Relaxed structures: In0.25Al0.6875Ga0.0625As/ZnSe0.75Te0.25 on ZnSe0.75Te0.25(110)

Each layer is strained to the substrate's lattice, and an alloy is one quasirandom cell.

Bulk In0.25Al0.6875Ga0.0625As, strained in its (110) plane (11 Al, 16 As, 1 Ga and 4 In atoms), relaxed in r2SCAN+rVV10:
32
Lattice="8.1416 0 0 0 11.514 0 0 0 8.1626" pbc="T T T"
As 1.94 4.317 0.922
As 6.204 4.232 1.021
In 4.09 5.782 1.004
Al 8.125 5.775 1.005
As 2.036 9.901 1.021
As 6.105 9.873 1.017
In 4.085 11.496 1
In 8.127 11.493 0.998
In 2.023 2.907 3.107
Al 6.12 2.906 3.105
As 8.137 7.168 3.074
Ga 2.018 8.609 3.112
Al 6.123 8.611 3.113
As 4.169 1.439 3.157
As 8.042 1.416 3.164
As 4.073 7.252 3.168
As 6.107 4.365 5.1
Al 4.086 5.785 5.116
Al 8.127 5.785 5.117
As 2.025 10.096 5.108
As 6.117 10.073 5.117
Al 4.086 11.496 5.117
Al 8.128 11.49 5.115
As 2.037 4.45 5.202
As 0.002 1.502 7.028
As 4.07 1.524 7.041
As 4.079 7.282 7.032
Al 2.022 2.905 7.094
Al 6.121 2.905 7.097
As 8.128 7.194 7.131
Al 2.016 8.611 7.098
Al 6.122 8.613 7.099

A superlattice of the two layers (22 Al, 32 As, 2 Ga, 8 In, 24 Se, 8 Te and 32 Zn atoms), relaxed in r2SCAN:
128
Lattice="8.1416 0 0 0 11.514 0 0 0 32.6168" pbc="T T T"
As 1.917 4.321 0.941
As 6.23 4.238 1.143
As 2.021 9.948 1.111
As 6.127 9.891 1.051
In 8.124 11.511 1.131
In 4.087 5.71 1.169
Al 8.132 5.751 1.215
In 4.096 11.439 1.253
In 2.023 2.962 3.158
Al 6.129 2.966 3.228
As 8.138 7.219 3.195
As 4.075 7.305 3.238
Ga 2.011 8.657 3.189
Al 6.13 8.662 3.166
As 4.175 1.512 3.288
As 8.043 1.478 3.256
Al 4.087 0.027 5.222
Al 8.131 0.012 5.195
As 6.105 4.422 5.213
Al 4.085 5.843 5.203
Al 8.132 5.828 5.225
As 2.03 10.137 5.193
As 6.116 10.112 5.187
As 2.042 4.494 5.274
As 0.003 1.543 7.107
As 4.071 1.568 7.138
As 4.08 7.329 7.123
Al 2.024 2.949 7.173
Al 6.121 2.946 7.188
As 8.132 7.245 7.221
Al 2.019 8.658 7.183
Al 6.123 8.66 7.178
As 1.939 4.355 9.17
Al 8.129 5.816 9.241
In 4.086 0.026 9.253
In 8.129 0.028 9.25
As 6.21 4.276 9.262
In 4.091 5.82 9.256
As 2.036 9.949 9.262
As 6.107 9.919 9.259
Al 6.125 2.955 11.34
As 8.139 7.202 11.297
Ga 2.018 8.645 11.34
Al 6.124 8.646 11.35
As 4.172 1.495 11.395
As 8.042 1.459 11.422
In 2.021 2.958 11.37
As 4.074 7.286 11.423
Al 4.087 0.032 13.343
As 6.107 4.411 13.33
Al 8.128 5.841 13.347
As 2.032 10.146 13.318
As 6.112 10.115 13.347
Al 8.128 0.027 13.384
Al 4.086 5.843 13.394
As 2.036 4.491 13.484
As 0 1.498 15.344
As 4.071 1.494 15.31
Al 2.037 2.882 15.328
Al 6.106 2.881 15.258
As 8.134 7.274 15.323
Al 2.037 8.638 15.27
Al 6.105 8.647 15.315
As 4.078 7.275 15.365
Zn 0.005 5.761 17.212
Zn 0.006 11.506 17.238
Zn 4.064 11.504 17.199
Se 2.038 4.281 17.35
Se 6.103 4.278 17.273
Zn 4.066 5.769 17.251
Se 2.035 10.041 17.283
Se 6.106 10.045 17.328
Se 4.05 1.347 19.247
Zn 6.109 2.692 19.183
Se 0.017 7.172 19.249
Se 0.021 1.345 19.296
Zn 2.032 2.775 19.315
Se 4.053 7.176 19.29
Zn 2.029 8.591 19.294
Zn 6.113 8.553 19.324
Zn 0.087 5.735 21.21
Zn 3.976 5.708 21.238
Zn 4.074 11.419 21.218
Se 2.016 4.236 21.293
Te 6.117 4.235 21.267
Se 2.017 10.063 21.279
Se 6.125 10.06 21.282
Zn 8.14 11.494 21.331
Se 0.017 1.368 23.39
Te 4.056 1.366 23.378
Zn 1.949 2.901 23.378
Te 0.009 7.17 23.381
Te 4.058 7.176 23.377
Zn 2.032 8.777 23.379
Zn 6.106 8.759 23.368
Zn 6.198 2.836 23.465
Se 2.018 4.25 25.444
Zn 0.007 11.473 25.42
Se 6.118 4.247 25.468
Zn 4.066 5.642 25.487
Zn 0 5.664 25.522
Se 2.011 10.053 25.463
Se 6.123 10.054 25.456
Zn 4.058 11.388 25.504
Se 0.015 1.365 27.417
Se 4.048 1.357 27.435
Zn 6.103 2.701 27.377
Zn 2.028 2.778 27.416
Se 0.011 7.19 27.446
Se 4.056 7.186 27.406
Zn 6.114 8.581 27.449
Zn 2.025 8.598 27.451
Zn 3.976 5.683 29.338
Se 2.017 4.231 29.396
Zn 0.088 5.714 29.38
Se 6.125 10.064 29.43
Zn 4.066 11.413 29.406
Zn 8.14 11.484 29.44
Te 6.117 4.229 29.471
Se 2.01 10.055 29.46
Te 4.053 7.227 31.42
Se 0.016 1.404 31.47
Te 4.055 1.447 31.517
Zn 1.925 2.983 31.543
Zn 6.116 8.777 31.533
Te 0.008 7.153 31.567
Zn 2.021 8.814 31.607
Zn 6.221 2.906 31.737
